Relaxed structures from a DFT study of these cases:
- dicarbonyl(cyclopentadienyl)cobalt adsorbed on a full inhibitor layer of bis(dimethylamino)dimethylsilane (bound by SiMe2(NMe2)2 → SiC6H17N2* + ½ H2; 1.9 per nm²) on bare Ru(0001)
- the reaction CoCp(CO)2 → Co(C5H5)(CO)* + CO* (CoCp(CO)2 = dicarbonyl(cyclopentadienyl)cobalt) at a full inhibitor layer of bis(dimethylamino)dimethylsilane (bound by SiMe2(NMe2)2 → SiC6H17N2* + ½ H2; 1.9 per nm²) on bare Ru(0001)
- the reaction CoCp(CO)2 → CoCp(CO)2* (between the inhibitors; CoCp(CO)2 = dicarbonyl(cyclopentadienyl)cobalt) at a full inhibitor layer of bis(dimethylamino)dimethylsilane (bound by SiMe2(NMe2)2 → SiC6H17N2* + ½ H2; 1.9 per nm²) on bare Ru(0001)
- the reaction CoCp(CO)2 → C7H4CoO2* + H* (by C-H scission; CoCp(CO)2 = dicarbonyl(cyclopentadienyl)cobalt) at a full inhibitor layer of bis(dimethylamino)dimethylsilane (bound by SiMe2(NMe2)2 → SiC6H17N2* + ½ H2; 1.9 per nm²) on bare Ru(0001)
- the reaction [C6H17N2Si]* + CoCp(CO)2 → [C6H17N2Si]Co(C5H5)(CO)* + CO (CoCp(CO)2 = dicarbonyl(cyclopentadienyl)cobalt) at a full inhibitor layer of bis(dimethylamino)dimethylsilane (bound by SiMe2(NMe2)2 → SiC6H17N2* + ½ H2; 1.9 per nm²) on bare Ru(0001)
- dicarbonyl(cyclopentadienyl)cobalt adsorbed on a full inhibitor layer of bis(dimethylamino)dimethylsilane (bound by SiMe2(NMe2)2 → SiC6H17N2* + ½ H2; 1.9 per nm²), less one molecule per cell, on bare Ru(0001)
- the reaction CoCp(CO)2 → Co(C5H5)(CO)* + CO* (CoCp(CO)2 = dicarbonyl(cyclopentadienyl)cobalt) at a full inhibitor layer of bis(dimethylamino)dimethylsilane (bound by SiMe2(NMe2)2 → SiC6H17N2* + ½ H2; 1.9 per nm²), less one molecule per cell, on bare Ru(0001)

They can include metastable forms and reference structures, such as a clean host or a free molecule. Learned potentials proposed many of the starting structures, and made any amorphous part.

A slab (C18H51N6Ru100Si3), relaxed in r2SCAN+rVV10 with the first 50 atoms held:
178
Lattice="13.485 0 0 -6.7425 11.6784 0 0 0 25" pbc="T T F"
Ru 0 1.557 6
Ru 2.697 1.557 6
Ru 5.394 1.557 6
Ru 8.091 1.557 6
Ru 10.788 1.557 6
Ru -1.349 3.893 6
Ru 1.348 3.893 6
Ru 4.045 3.893 6
Ru 6.742 3.893 6
Ru 9.439 3.893 6
Ru -2.697 6.229 6
Ru 0 6.229 6
Ru 2.697 6.229 6
Ru 5.394 6.229 6
Ru 8.091 6.229 6
Ru -4.046 8.564 6
Ru -1.349 8.564 6
Ru 1.348 8.564 6
Ru 4.045 8.564 6
Ru 6.742 8.564 6
Ru -5.394 10.9 6
Ru -2.697 10.9 6
Ru 0 10.9 6
Ru 2.697 10.9 6
Ru 5.394 10.9 6
Ru 1.348 0.779 8.126
Ru 4.045 0.779 8.126
Ru 6.742 0.779 8.126
Ru 9.439 0.779 8.126
Ru 12.136 0.779 8.126
Ru 0 3.114 8.126
Ru 2.697 3.114 8.126
Ru 5.394 3.114 8.126
Ru 8.091 3.114 8.126
Ru 10.788 3.114 8.126
Ru -1.349 5.45 8.126
Ru 1.348 5.45 8.126
Ru 4.045 5.45 8.126
Ru 6.742 5.45 8.126
Ru 9.439 5.45 8.126
Ru -2.697 7.786 8.126
Ru 0 7.786 8.126
Ru 2.697 7.786 8.126
Ru 5.394 7.786 8.126
Ru 8.091 7.786 8.126
Ru -4.046 10.121 8.126
Ru -1.349 10.121 8.126
Ru 1.348 10.121 8.126
Ru 4.045 10.121 8.126
Ru 6.742 10.121 8.126
Ru 2.694 1.556 10.243
Ru 8.09 1.558 10.233
Ru -2.699 6.225 10.247
Ru -1.355 8.565 10.239
Ru 1.366 8.554 10.226
Ru 6.741 8.567 10.248
Ru -5.395 10.905 10.243
Ru -2.698 10.904 10.249
Ru -0.002 10.905 10.247
Ru 2.698 10.9 10.24
Ru 5.395 10.904 10.248
Ru -0.011 1.556 10.266
Ru 5.393 1.563 10.254
Ru 10.8 1.562 10.254
Ru -1.348 3.883 10.258
Ru 1.348 3.891 10.251
Ru 4.057 3.896 10.275
Ru 6.729 3.901 10.267
Ru 9.444 3.894 10.252
Ru -0.003 6.224 10.257
Ru 2.705 6.236 10.273
Ru 5.397 6.218 10.255
Ru 8.09 6.229 10.254
Ru -4.045 8.565 10.253
Ru 4.034 8.553 10.265
Ru 1.381 0.745 12.279
Ru 6.741 0.745 12.274
Ru 4.038 0.753 12.295
Ru 9.407 0.774 12.267
Ru 2.7 3.096 12.273
Ru 8.105 3.108 12.261
Ru 1.342 5.445 12.279
Ru -1.361 5.485 12.283
Ru 9.458 5.479 12.285
Ru -2.702 7.786 12.299
Ru -0.014 7.789 12.307
Ru 5.367 7.817 12.282
Ru 8.125 7.831 12.278
Ru -4.045 10.126 12.308
Ru -1.402 10.146 12.284
Ru 1.346 10.135 12.307
Ru 4.063 10.097 12.272
Ru 6.75 10.102 12.285
Ru 12.123 0.733 12.377
Ru 0.021 3.118 12.365
Ru 5.403 3.082 12.385
Ru 10.76 3.137 12.357
Ru 4.026 5.462 12.375
Ru 6.784 5.484 12.373
Ru 2.635 7.821 12.432
C 1.314 8.594 14.045
H 0.169 8.3 14.06
H 1.26 9.772 14.11
H 7.798 2.899 14.403
H 9.782 0.764 14.54
C 10.646 3.255 14.515
C 3.932 5.406 14.537
N 11.916 0.605 14.646
N 0.073 3.096 14.626
N 6.867 5.741 14.638
H 5.632 7.484 14.557
H 7.394 7.789 14.579
H 3.677 10.788 14.622
H 1.418 1.45 14.741
H 6.989 1.353 14.694
H 2.141 3.044 14.663
N 5.697 3.017 14.667
H 10.692 4.296 14.849
H 0.955 5.017 14.755
H 8.926 6.125 14.825
H 4.624 1.207 14.871
H 9.719 2.836 14.911
H 3.101 4.784 14.883
H -0.808 5.025 14.866
H 3.722 6.405 14.933
H 5.913 10.331 14.871
C 10.557 0.131 14.995
C 6.997 2.414 14.974
C 6.591 7.15 14.975
C 1.312 2.475 15.097
H 8.487 4.443 15.12
H -0.567 10.566 15.098
H -6.343 11.571 15.052
Si 12.043 2.313 15.177
C 0.089 4.474 15.157
Si 5.486 4.731 15.187
H 3.728 2.659 15.346
C 8.172 5.464 15.274
C 6.108 11.329 15.282
C 4.699 2.181 15.371
H 4.05 8.845 15.459
H -1.036 7.586 15.837
Si 1.269 8.493 15.95
H 7.247 2.489 16.045
H 10.393 0.118 16.082
H 6.567 7.293 16.065
H 1.396 2.508 16.195
C -0.335 10.683 16.163
H 0.175 4.454 16.253
H 6.386 0.074 16.39
H 4.992 2.027 16.417
H 8.127 5.671 16.352
H 5.961 11.301 16.37
C -0.192 7.473 16.524
C 3.945 8.578 16.515
N 0.977 10.137 16.488
H 0.021 6.412 16.618
N 2.682 7.914 16.738
H -1.147 10.212 16.742
H 4.764 7.903 16.775
C 12.127 2.267 17.061
C 5.603 4.684 17.071
H 4.073 9.491 17.12
H 11.282 1.699 17.461
H -0.446 1.82 17.466
H -1.442 3.278 17.466
H 6.439 4.092 17.451
H 4.684 4.268 17.49
H 5.709 5.692 17.48
H -0.514 7.833 17.507
C 1.319 10.458 17.862
H 3.435 6.431 18.011
C 2.644 7.19 17.991
H 1.35 11.547 17.997
H 1.689 6.682 18.118
H 2.298 10.057 18.123
H 0.588 10.066 18.591
H 2.795 7.846 18.864

A slab (C25CoH56N6O2Ru100Si3), relaxed in r2SCAN+rVV10 with the first 50 atoms held:
193
Lattice="13.485 0 0 -6.7425 11.6784 0 0 0 27.5" pbc="T T F"
Ru 0 1.557 6
Ru 2.697 1.557 6
Ru 5.394 1.557 6
Ru 8.091 1.557 6
Ru 10.788 1.557 6
Ru -1.349 3.893 6
Ru 1.348 3.893 6
Ru 4.045 3.893 6
Ru 6.742 3.893 6
Ru 9.439 3.893 6
Ru -2.697 6.229 6
Ru 0 6.229 6
Ru 2.697 6.229 6
Ru 5.394 6.229 6
Ru 8.091 6.229 6
Ru -4.046 8.564 6
Ru -1.349 8.564 6
Ru 1.348 8.564 6
Ru 4.045 8.564 6
Ru 6.742 8.564 6
Ru -5.394 10.9 6
Ru -2.697 10.9 6
Ru 0 10.9 6
Ru 2.697 10.9 6
Ru 5.394 10.9 6
Ru 1.348 0.779 8.126
Ru 4.045 0.779 8.126
Ru 6.742 0.779 8.126
Ru 9.439 0.779 8.126
Ru 12.136 0.779 8.126
Ru 0 3.114 8.126
Ru 2.697 3.114 8.126
Ru 5.394 3.114 8.126
Ru 8.091 3.114 8.126
Ru 10.788 3.114 8.126
Ru -1.349 5.45 8.126
Ru 1.348 5.45 8.126
Ru 4.045 5.45 8.126
Ru 6.742 5.45 8.126
Ru 9.439 5.45 8.126
Ru -2.697 7.786 8.126
Ru 0 7.786 8.126
Ru 2.697 7.786 8.126
Ru 5.394 7.786 8.126
Ru 8.091 7.786 8.126
Ru -4.046 10.121 8.126
Ru -1.349 10.121 8.126
Ru 1.348 10.121 8.126
Ru 4.045 10.121 8.126
Ru 6.742 10.121 8.126
Ru 8.086 1.558 10.24
Ru 2.701 6.223 10.249
Ru -4.052 8.56 10.24
Ru -1.343 8.58 10.242
Ru 1.346 8.568 10.248
Ru 6.746 8.57 10.247
Ru -0.007 10.9 10.232
Ru 2.695 10.896 10.247
Ru -0.011 1.56 10.276
Ru 2.688 1.554 10.25
Ru 5.393 1.559 10.25
Ru 10.799 1.557 10.251
Ru -1.342 3.883 10.257
Ru 1.345 3.888 10.252
Ru 4.055 3.893 10.26
Ru 6.73 3.902 10.272
Ru 9.441 3.891 10.256
Ru -2.698 6.22 10.253
Ru -0.007 6.226 10.255
Ru 5.397 6.219 10.251
Ru 8.088 6.23 10.256
Ru 4.041 8.566 10.251
Ru -5.401 10.906 10.254
Ru -2.681 10.904 10.263
Ru 5.391 10.903 10.251
Ru 6.745 0.738 12.278
Ru 1.376 0.77 12.29
Ru 4.025 0.795 12.296
Ru 9.395 0.761 12.264
Ru 2.689 3.086 12.274
Ru 8.097 3.109 12.27
Ru 10.744 3.126 12.349
Ru -1.358 5.465 12.282
Ru 1.342 5.475 12.274
Ru 4.011 5.459 12.346
Ru 9.439 5.464 12.285
Ru -2.686 7.777 12.306
Ru 0.033 7.761 12.295
Ru 2.679 7.803 12.288
Ru 5.383 7.823 12.276
Ru 8.09 7.81 12.275
Ru -4.056 10.134 12.319
Ru 1.354 10.13 12.292
Ru 4.021 10.081 12.285
Ru 6.74 10.104 12.288
Ru 12.116 0.736 12.384
Ru 0.017 3.124 12.4
Ru 5.401 3.089 12.378
Ru 6.77 5.496 12.386
Ru -1.402 10.113 12.388
H -2.664 8.188 14.149
C -2.493 9.341 14.103
H -3.562 9.722 14.245
H -0.076 8.139 14.354
H 7.684 2.909 14.548
C 10.479 3.157 14.488
C 3.81 5.469 14.492
H 5.479 7.531 14.534
N 5.578 3.059 14.643
H 0.2 10.484 14.575
H 9.82 0.508 14.675
N 11.96 0.597 14.656
N -0.091 3.21 14.706
H -1.137 5.071 14.697
N 6.725 5.786 14.676
H 7.228 7.839 14.675
H 3.902 10.62 14.702
H 4.618 1.2 14.841
H 6.832 1.381 14.77
H 9.575 2.645 14.826
H 2.941 4.89 14.814
H 0.624 5.19 14.806
H 0.521 0.095 14.917
H 1.453 1.778 14.915
H 10.423 4.184 14.863
H 8.783 6.144 14.883
H 3.642 6.486 14.865
H 6.156 10.41 14.871
H 3.544 2.599 14.95
C 6.41 7.191 15.015
C 6.842 2.439 15.061
C -0.245 4.614 15.144
C 3.942 11.651 15.083
C 4.518 2.219 15.232
Si 11.918 2.313 15.195
H 1.916 3.449 15.193
H 8.314 4.484 15.242
Si 5.339 4.763 15.183
C 6.283 11.437 15.241
C 8.012 5.517 15.349
H -3.985 11.436 15.252
C 1.13 2.716 15.361
C 0.168 7.973 15.428
H 1.242 7.808 15.504
C 0.499 10.328 15.625
H 1.57 10.127 15.655
H -0.378 7.098 15.769
Si -2.014 9.409 15.938
H 6.996 2.504 16.149
H 6.296 7.32 16.102
H -0.308 4.685 16.24
N -0.228 9.168 16.207
H 0.269 11.23 16.19
H 3.861 11.617 16.179
H 4.612 2.174 16.326
H -2.714 7.017 16.325
C -3.816 11.4 16.332
H 6.224 11.423 16.338
H 0.996 2.603 16.446
H 7.952 5.767 16.417
H -4.023 8.172 16.474
N -2.481 10.912 16.646
H 2.814 0.741 16.718
C -2.97 8.002 16.723
C 3.475 8.484 16.664
H -4.614 10.794 16.794
C 11.897 2.268 17.079
C 5.366 4.727 17.067
H 10.947 1.847 17.421
H 4.458 4.251 17.446
O 4.311 8.701 17.398
H -0.79 1.685 17.545
H -1.535 3.28 17.488
H 6.22 4.207 17.506
H 5.367 5.748 17.459
H 1.6 6.141 17.644
H -1.076 6.411 17.776
H -2.882 7.982 17.809
C -2.154 11.181 18.041
Co 0.506 8.79 18.094
H 4.637 0.586 18.209
C 1.054 6.75 18.35
C 1.337 10.259 18.269
H -1.191 10.741 18.306
C -0.364 6.898 18.424
O 1.945 11.235 18.445
H -2.911 10.773 18.729
C 1.601 7.592 19.342
H 2.649 7.75 19.545
C -0.707 7.761 19.502
H -1.7 8.017 19.836
C 0.514 8.22 20.052
H 0.625 8.919 20.867

A slab (C24CoH56N6ORu100Si3), relaxed in r2SCAN+rVV10 with the first 50 atoms held:
191
Lattice="13.485 0 0 -6.7425 11.6784 0 0 0 27.5" pbc="T T F"
Ru 0 1.557 6
Ru 2.697 1.557 6
Ru 5.394 1.557 6
Ru 8.091 1.557 6
Ru 10.788 1.557 6
Ru -1.349 3.893 6
Ru 1.348 3.893 6
Ru 4.045 3.893 6
Ru 6.742 3.893 6
Ru 9.439 3.893 6
Ru -2.697 6.229 6
Ru 0 6.229 6
Ru 2.697 6.229 6
Ru 5.394 6.229 6
Ru 8.091 6.229 6
Ru -4.046 8.564 6
Ru -1.349 8.564 6
Ru 1.348 8.564 6
Ru 4.045 8.564 6
Ru 6.742 8.564 6
Ru -5.394 10.9 6
Ru -2.697 10.9 6
Ru 0 10.9 6
Ru 2.697 10.9 6
Ru 5.394 10.9 6
Ru 1.348 0.779 8.126
Ru 4.045 0.779 8.126
Ru 6.742 0.779 8.126
Ru 9.439 0.779 8.126
Ru 12.136 0.779 8.126
Ru 0 3.114 8.126
Ru 2.697 3.114 8.126
Ru 5.394 3.114 8.126
Ru 8.091 3.114 8.126
Ru 10.788 3.114 8.126
Ru -1.349 5.45 8.126
Ru 1.348 5.45 8.126
Ru 4.045 5.45 8.126
Ru 6.742 5.45 8.126
Ru 9.439 5.45 8.126
Ru -2.697 7.786 8.126
Ru 0 7.786 8.126
Ru 2.697 7.786 8.126
Ru 5.394 7.786 8.126
Ru 8.091 7.786 8.126
Ru -4.046 10.121 8.126
Ru -1.349 10.121 8.126
Ru 1.348 10.121 8.126
Ru 4.045 10.121 8.126
Ru 6.742 10.121 8.126
Ru 8.086 1.558 10.239
Ru 2.702 6.223 10.248
Ru -4.051 8.56 10.24
Ru -1.343 8.58 10.242
Ru 1.347 8.568 10.247
Ru 6.746 8.57 10.247
Ru -0.007 10.901 10.231
Ru 2.695 10.897 10.246
Ru -0.011 1.559 10.275
Ru 2.688 1.554 10.25
Ru 5.393 1.559 10.25
Ru 10.799 1.558 10.252
Ru -1.342 3.883 10.257
Ru 1.345 3.888 10.251
Ru 4.055 3.893 10.261
Ru 6.729 3.903 10.273
Ru 9.441 3.891 10.258
Ru -2.698 6.219 10.253
Ru -0.007 6.226 10.255
Ru 5.397 6.218 10.252
Ru 8.088 6.23 10.257
Ru 4.041 8.566 10.25
Ru -5.4 10.905 10.254
Ru -2.68 10.903 10.263
Ru 5.391 10.903 10.25
Ru 6.745 0.736 12.277
Ru 1.377 0.769 12.288
Ru 4.026 0.796 12.297
Ru 9.396 0.76 12.264
Ru 2.691 3.084 12.274
Ru 8.096 3.11 12.271
Ru -1.359 5.466 12.282
Ru 1.342 5.476 12.273
Ru 4.01 5.458 12.348
Ru 9.439 5.464 12.287
Ru -2.684 7.777 12.308
Ru 0.032 7.761 12.295
Ru 2.68 7.803 12.286
Ru 5.384 7.822 12.276
Ru 8.091 7.81 12.275
Ru -4.056 10.134 12.317
Ru 1.356 10.131 12.29
Ru 4.019 10.082 12.285
Ru 6.74 10.103 12.287
Ru 12.117 0.736 12.384
Ru 0.018 3.123 12.396
Ru 5.399 3.089 12.379
Ru 10.746 3.126 12.352
Ru 6.769 5.499 12.39
Ru -1.4 10.113 12.39
H -2.653 8.18 14.148
C -2.485 9.334 14.108
H 0.051 8.257 14.335
H -3.553 9.714 14.252
H 7.71 3.003 14.495
C 10.496 3.156 14.496
C 3.806 5.462 14.497
H 5.438 7.528 14.502
N 5.604 3.062 14.647
H 0.216 10.57 14.629
H 9.836 0.503 14.696
N 11.975 0.597 14.657
H 6.931 1.436 14.749
N -0.072 3.211 14.693
H -1.115 5.074 14.702
N 6.708 5.804 14.688
H 7.177 7.865 14.7
H 3.92 10.617 14.713
H 9.594 2.642 14.837
H 2.938 4.882 14.821
H 0.648 5.19 14.785
H 0.538 0.083 14.885
H 4.712 1.171 14.854
H 1.437 1.745 14.933
H 10.438 4.183 14.869
H 8.755 6.216 14.912
H 3.638 6.478 14.875
H 6.166 10.407 14.87
H 3.596 2.53 15.027
C 6.902 2.494 15.032
C 6.359 7.205 15.014
H 1.958 3.413 15.072
C -0.217 4.615 15.134
C 3.962 11.647 15.096
Si 11.94 2.314 15.195
Si 5.335 4.76 15.19
C 6.304 11.436 15.23
H -3.913 11.479 15.215
C 4.594 2.18 15.264
C 1.159 2.72 15.327
H 8.329 4.546 15.272
C 7.997 5.57 15.373
C 0.254 8.052 15.412
H 1.332 7.922 15.517
H -0.263 7.143 15.703
C 0.483 10.406 15.687
H 1.561 10.257 15.756
Si -2 9.384 15.943
H 7.088 2.575 16.114
H 6.201 7.336 16.096
H -0.262 4.683 16.231
N -0.208 9.201 16.218
H 3.892 11.611 16.193
H -2.622 6.965 16.293
H 0.192 11.283 16.262
C -3.812 11.393 16.301
H 6.265 11.432 16.328
H 4.731 2.124 16.353
H 1.069 2.683 16.422
H 7.922 5.82 16.44
H -3.96 8.081 16.499
H 2.815 0.717 16.727
C -2.896 7.935 16.717
H -4.65 10.785 16.684
N -2.513 10.859 16.678
C 11.942 2.274 17.079
C 5.355 4.712 17.073
H 11.005 1.84 17.438
H 4.444 4.235 17.443
H -0.727 1.708 17.534
H -1.499 3.289 17.483
H 6.206 4.187 17.513
H 5.355 5.729 17.476
H 1.717 6.224 17.461
H -0.962 6.343 17.726
H -2.776 7.897 17.8
Co 0.501 8.792 18.105
C -2.281 11.047 18.106
C 1.175 6.769 18.219
H 4.543 0.438 18.335
C -0.246 6.837 18.364
C 1.21 10.311 18.361
H -1.357 10.553 18.416
O 1.724 11.328 18.596
H -3.106 10.639 18.712
C 1.727 7.585 19.228
H 2.775 7.785 19.388
C -0.579 7.62 19.502
H -1.567 7.798 19.897
C 0.643 8.118 20.018
H 0.757 8.778 20.865

A slab (C25CoH56N6O2Ru100Si3), relaxed in r2SCAN+rVV10 with the first 50 atoms held:
193
Lattice="13.485 0 0 -6.7425 11.6784 0 0 0 27.5" pbc="T T F"
Ru 0 1.557 6
Ru 2.697 1.557 6
Ru 5.394 1.557 6
Ru 8.091 1.557 6
Ru 10.788 1.557 6
Ru -1.349 3.893 6
Ru 1.348 3.893 6
Ru 4.045 3.893 6
Ru 6.742 3.893 6
Ru 9.439 3.893 6
Ru -2.697 6.229 6
Ru 0 6.229 6
Ru 2.697 6.229 6
Ru 5.394 6.229 6
Ru 8.091 6.229 6
Ru -4.046 8.564 6
Ru -1.349 8.564 6
Ru 1.348 8.564 6
Ru 4.045 8.564 6
Ru 6.742 8.564 6
Ru -5.394 10.9 6
Ru -2.697 10.9 6
Ru 0 10.9 6
Ru 2.697 10.9 6
Ru 5.394 10.9 6
Ru 1.348 0.779 8.126
Ru 4.045 0.779 8.126
Ru 6.742 0.779 8.126
Ru 9.439 0.779 8.126
Ru 12.136 0.779 8.126
Ru 0 3.114 8.126
Ru 2.697 3.114 8.126
Ru 5.394 3.114 8.126
Ru 8.091 3.114 8.126
Ru 10.788 3.114 8.126
Ru -1.349 5.45 8.126
Ru 1.348 5.45 8.126
Ru 4.045 5.45 8.126
Ru 6.742 5.45 8.126
Ru 9.439 5.45 8.126
Ru -2.697 7.786 8.126
Ru 0 7.786 8.126
Ru 2.697 7.786 8.126
Ru 5.394 7.786 8.126
Ru 8.091 7.786 8.126
Ru -4.046 10.121 8.126
Ru -1.349 10.121 8.126
Ru 1.348 10.121 8.126
Ru 4.045 10.121 8.126
Ru 6.742 10.121 8.126
Ru 2.686 1.564 10.249
Ru 8.08 1.552 10.228
Ru 10.796 1.559 10.22
Ru 9.45 3.886 10.247
Ru -2.701 6.231 10.246
Ru 0.01 6.24 10.231
Ru 4.034 8.558 10.233
Ru 6.741 8.57 10.217
Ru -5.388 10.909 10.245
Ru -2.684 10.91 10.245
Ru 2.688 10.906 10.24
Ru 5.398 10.915 10.237
Ru 0.006 1.566 10.256
Ru 5.403 1.567 10.257
Ru -1.34 3.874 10.253
Ru 1.347 3.873 10.258
Ru 4.053 3.89 10.268
Ru 6.729 3.896 10.259
Ru 2.707 6.22 10.252
Ru 5.395 6.22 10.253
Ru 8.086 6.246 10.275
Ru -4.056 8.561 10.265
Ru -1.34 8.556 10.256
Ru 1.344 8.567 10.262
Ru 0.013 10.892 10.262
Ru -1.318 5.471 12.242
Ru 4.059 0.771 12.265
Ru 6.748 0.777 12.271
Ru 9.46 0.81 12.258
Ru 12.088 0.763 12.284
Ru 2.671 3.091 12.292
Ru 8.085 3.1 12.265
Ru 10.74 3.144 12.33
Ru 6.745 5.43 12.288
Ru 9.422 5.393 12.293
Ru 1.357 5.47 12.259
Ru -2.672 7.741 12.332
Ru 2.68 7.756 12.269
Ru 5.332 7.761 12.308
Ru -4.029 10.133 12.289
Ru -1.325 10.107 12.32
Ru 6.715 10.15 12.335
Ru 4.052 10.163 12.26
Ru 5.394 3.106 12.41
Ru 4.046 5.426 12.359
Ru -0.003 7.856 12.371
Ru 1.432 10.149 12.378
Ru 1.417 0.728 12.486
Ru -0.048 3.187 12.468
Ru 8.098 7.728 12.48
H -0.009 1.513 13.284
C 6.589 8.616 13.79
C -4.149 8.074 14.015
C 10.165 3.946 14.248
C -0.607 8.833 14.245
H -0.999 9.918 14.224
H 3.92 10.608 14.348
H 10.052 5.05 14.375
H -1.045 5.715 14.433
O 5.621 8.16 14.445
Co -5.331 9.449 14.399
C -5.174 11.537 14.386
H 0.727 5.482 14.488
C 3.878 5.484 14.496
H 8.899 0.614 14.642
H 5.029 0.923 14.56
H 7.271 1.979 14.555
H 9.237 3.5 14.625
H 6.89 6.061 14.62
O -3.219 7.516 14.599
N -0.388 3.695 14.742
H 2.834 5.238 14.726
H -1.428 8.277 14.696
H 3.526 8.885 14.674
N 1.866 10.202 14.683
H -3.022 11.007 14.749
H 3.588 1.926 14.825
N 5.435 2.972 14.784
H 4.027 6.526 14.792
H 11.229 0.959 14.904
C -0.226 5.142 14.914
C 3.277 9.909 14.935
H 6.146 11.323 14.936
H 7.254 0.081 15.031
C 4.632 1.788 15.117
H 1.643 3.357 15.118
H 7.399 3.636 15.126
H 2.008 6.973 15.111
C -4.051 10.919 15.061
C 6.818 2.723 15.213
C -6.315 11.087 15.174
C 1.567 11.542 15.19
Si 11.442 3.339 15.437
H 0.614 1.972 15.466
C 0.678 3.055 15.533
Si 0.733 9.028 15.484
Si 4.838 4.462 15.676
H 8.14 5.461 15.728
C 7.169 5.979 15.678
C 11.316 1.532 15.83
H -0.239 5.418 15.976
H 7.32 7.003 16.039
C 1.72 7.545 15.988
H 3.558 10.084 15.986
H 4.675 1.545 16.187
H -2.948 5.958 16.205
C -4.499 10.111 16.161
C -5.907 10.235 16.242
H -1.586 10.56 16.199
H 6.868 2.371 16.256
H 1.794 11.631 16.262
H 12.167 1.149 16.394
H 10.416 1.368 16.427
N 6.155 5.28 16.431
H 2.641 7.805 16.512
H 0.628 3.373 16.585
H 1.129 6.907 16.646
H 2.923 3.297 16.781
H -3.868 9.514 16.803
N -2.194 4.141 16.967
N 0.138 9.67 16.982
H 6.928 9.758 16.96
C 3.795 3.852 17.115
C -2.626 5.512 17.143
C -0.963 10.597 17.089
H -0.626 11.637 17.228
H -1.821 6.143 17.551
H 3.44 4.719 17.679
H 4.339 3.203 17.805
H 7.482 4.339 17.795
C 6.618 5.026 17.779
H 10.017 5.566 17.848
H -1.596 10.348 17.95
H -1.457 2.527 18.105
C -1.779 3.56 18.228
H 6.95 5.965 18.24
H 1.715 8.909 18.151
C 0.919 9.648 18.205
H 5.835 4.607 18.406
H 1.379 10.626 18.423
H -0.946 4.122 18.676
H 10.88 3.574 18.953
H 0.283 9.395 19.062
